Relaxed structures: Cmcm BaPd(010) on I4122 CdAs2(110)

5 cells of BaPd(010) on 4 of CdAs2(110), with [001] along [001]; the film is strained by +2.9% and +1.9% in the plane and −3.4% along its normal. The learned potential PET-MAD placed the film on the substrate, for up to three pairs of terminations. DFT then relaxed up to 6 Å on each side of the interface, with the rest of the substrate held and the rest of the film rigid, and the same atoms of each slab alone.

The interface (64 As, 20 Ba, 32 Cd and 20 Pd atoms), relaxed in r2SCAN+rVV10:
136
Lattice="4.7008 0 0 0 22.6184 0 0 0 46.08" pbc="T T F"
Cd 0.021 11.258 6.913
Cd 0.021 22.567 6.913
As 4.064 6.673 8.248
As 4.064 17.982 8.248
As 0.635 4.64 8.252
As 0.635 15.949 8.252
As 1.862 1.122 8.38
As 2.836 10.188 8.394
As 1.862 12.431 8.38
As 2.836 21.497 8.394
Cd 3.63 2.998 9.427
Cd 1.07 8.304 9.434
Cd 3.63 14.307 9.427
Cd 1.07 19.613 9.434
As 1.734 4.602 10.421
As 2.966 6.702 10.421
As 1.734 15.911 10.421
As 2.966 18.011 10.421
As 0.577 1.075 10.456
As 4.131 10.235 10.466
As 0.577 12.384 10.456
As 4.131 21.544 10.466
Cd 2.35 0 12.2
Cd 0 5.655 12.2
Cd 2.35 11.309 12.2
Cd 0 16.964 12.2
As 4.113 1.071 13.956
As 2.938 4.583 13.956
As 1.763 6.726 13.956
As 0.588 10.238 13.956
As 4.113 12.381 13.956
As 2.938 15.892 13.956
As 1.763 18.035 13.956
As 0.588 21.547 13.956
Cd 1.175 2.827 15.028
Cd 3.526 8.482 15.028
Cd 1.175 14.136 15.028
Cd 3.526 19.791 15.028
As 2.938 1.071 16.099
As 4.113 4.583 16.099
As 0.588 6.726 16.099
As 1.763 10.238 16.099
As 2.938 12.381 16.099
As 4.113 15.892 16.099
As 0.588 18.035 16.099
As 1.763 21.547 16.099
Cd 0 0 17.855
Cd 2.35 5.655 17.855
Cd 0 11.309 17.855
Cd 2.35 16.964 17.855
As 1.763 1.071 19.611
As 0.588 4.583 19.611
As 4.113 6.726 19.611
As 2.938 10.238 19.611
As 1.763 12.381 19.611
As 0.588 15.892 19.611
As 4.113 18.035 19.611
As 2.938 21.547 19.611
Cd 3.526 2.827 20.682
Cd 1.175 8.482 20.682
Cd 3.526 14.136 20.682
Cd 1.175 19.791 20.682
As 0.588 1.071 21.754
As 1.763 4.583 21.754
As 2.938 6.726 21.754
As 4.113 10.238 21.754
As 0.588 12.381 21.754
As 1.763 15.892 21.754
As 2.938 18.035 21.754
As 4.113 21.547 21.754
Cd 4.68 16.931 23.43
Cd 0.048 5.738 23.473
Cd 2.362 11.304 23.539
Cd 2.289 22.521 23.486
As 2.962 4.592 25.133
As 2.869 15.871 25.114
As 1.766 18.06 25.096
As 4.021 1.005 25.251
As 1.825 6.753 25.269
As 0.545 21.521 25.334
As 0.664 10.23 25.37
As 4.133 12.336 25.358
Cd 1.197 2.73 26.019
Cd 1.262 14.015 26.322
Cd 3.361 19.898 26.308
Cd 3.585 8.478 26.503
As 4.241 4.522 27.235
As 4.118 15.904 27.199
As 0.514 18.056 27.183
As 2.853 1.041 27.428
As 0.7 6.665 27.427
As 1.825 10.269 27.54
As 3.014 12.394 27.575
As 1.631 21.562 27.577
Cd 2.145 3.679 28.806
Cd 2.295 16.968 28.916
Ba 4.314 10.199 30.098
Ba 0.013 1.131 30.152
Ba 4.459 14.441 30.168
Ba 4.637 19.509 30.157
Ba 4.367 5.862 30.396
Pd 2.119 3.501 31.432
Pd 2.087 12.442 31.402
Pd 2.235 21.564 31.383
Pd 2.036 8.013 31.507
Pd 2.018 17.006 31.485
Pd 4.441 12.419 32.745
Pd 4.459 3.463 32.799
Pd 4.396 8.042 32.81
Pd 4.402 17.018 32.789
Pd 4.565 21.582 32.757
Ba 2.175 1.175 33.575
Ba 2.081 5.742 33.649
Ba 2.078 10.254 33.605
Ba 2.112 14.729 33.554
Ba 2.165 19.308 33.56
Ba 4.47 3.455 36.064
Ba 4.47 7.979 36.064
Ba 4.47 12.503 36.064
Ba 4.47 17.026 36.064
Ba 4.47 21.55 36.064
Pd 2.124 1.201 36.906
Pd 2.124 5.724 36.906
Pd 2.124 10.248 36.906
Pd 2.124 14.772 36.906
Pd 2.124 19.295 36.906
Pd 4.475 1.191 38.28
Pd 4.475 5.715 38.28
Pd 4.475 10.238 38.28
Pd 4.475 14.762 38.28
Pd 4.475 19.286 38.28
Ba 2.124 3.456 39.3
Ba 2.124 7.98 39.3
Ba 2.124 12.504 39.3
Ba 2.124 17.027 39.3
Ba 2.124 21.551 39.3

The strained slab of Cmcm BaPd(010) alone (20 Ba and 20 Pd atoms), relaxed in r2SCAN+rVV10:
40
Lattice="4.7008 0 0 0 22.6184 0 0 0 22.4" pbc="T T F"
Ba 4.463 1.189 6.718
Ba 4.466 5.714 6.716
Ba 4.458 10.237 6.717
Ba 4.464 14.761 6.718
Ba 4.463 19.285 6.719
Pd 2.116 3.454 7.733
Pd 2.11 7.976 7.733
Pd 2.107 12.498 7.734
Pd 2.112 17.022 7.735
Pd 2.11 21.547 7.735
Pd 4.466 3.453 9.109
Pd 4.461 7.978 9.11
Pd 4.458 12.502 9.11
Pd 4.463 17.026 9.111
Pd 4.46 21.549 9.112
Ba 2.111 1.192 9.976
Ba 2.113 5.715 9.974
Ba 2.11 10.238 9.974
Ba 2.113 14.761 9.976
Ba 2.112 19.286 9.976
Ba 4.46 3.45 12.42
Ba 4.46 7.974 12.42
Ba 4.46 12.497 12.42
Ba 4.46 17.021 12.42
Ba 4.46 21.545 12.42
Pd 2.115 1.195 13.263
Pd 2.115 5.719 13.263
Pd 2.115 10.243 13.263
Pd 2.115 14.766 13.263
Pd 2.115 19.29 13.263
Pd 4.466 1.186 14.637
Pd 4.466 5.709 14.637
Pd 4.466 10.233 14.637
Pd 4.466 14.757 14.637
Pd 4.466 19.28 14.637
Ba 2.115 3.451 15.657
Ba 2.115 7.975 15.657
Ba 2.115 12.498 15.657
Ba 2.115 17.022 15.657
Ba 2.115 21.546 15.657
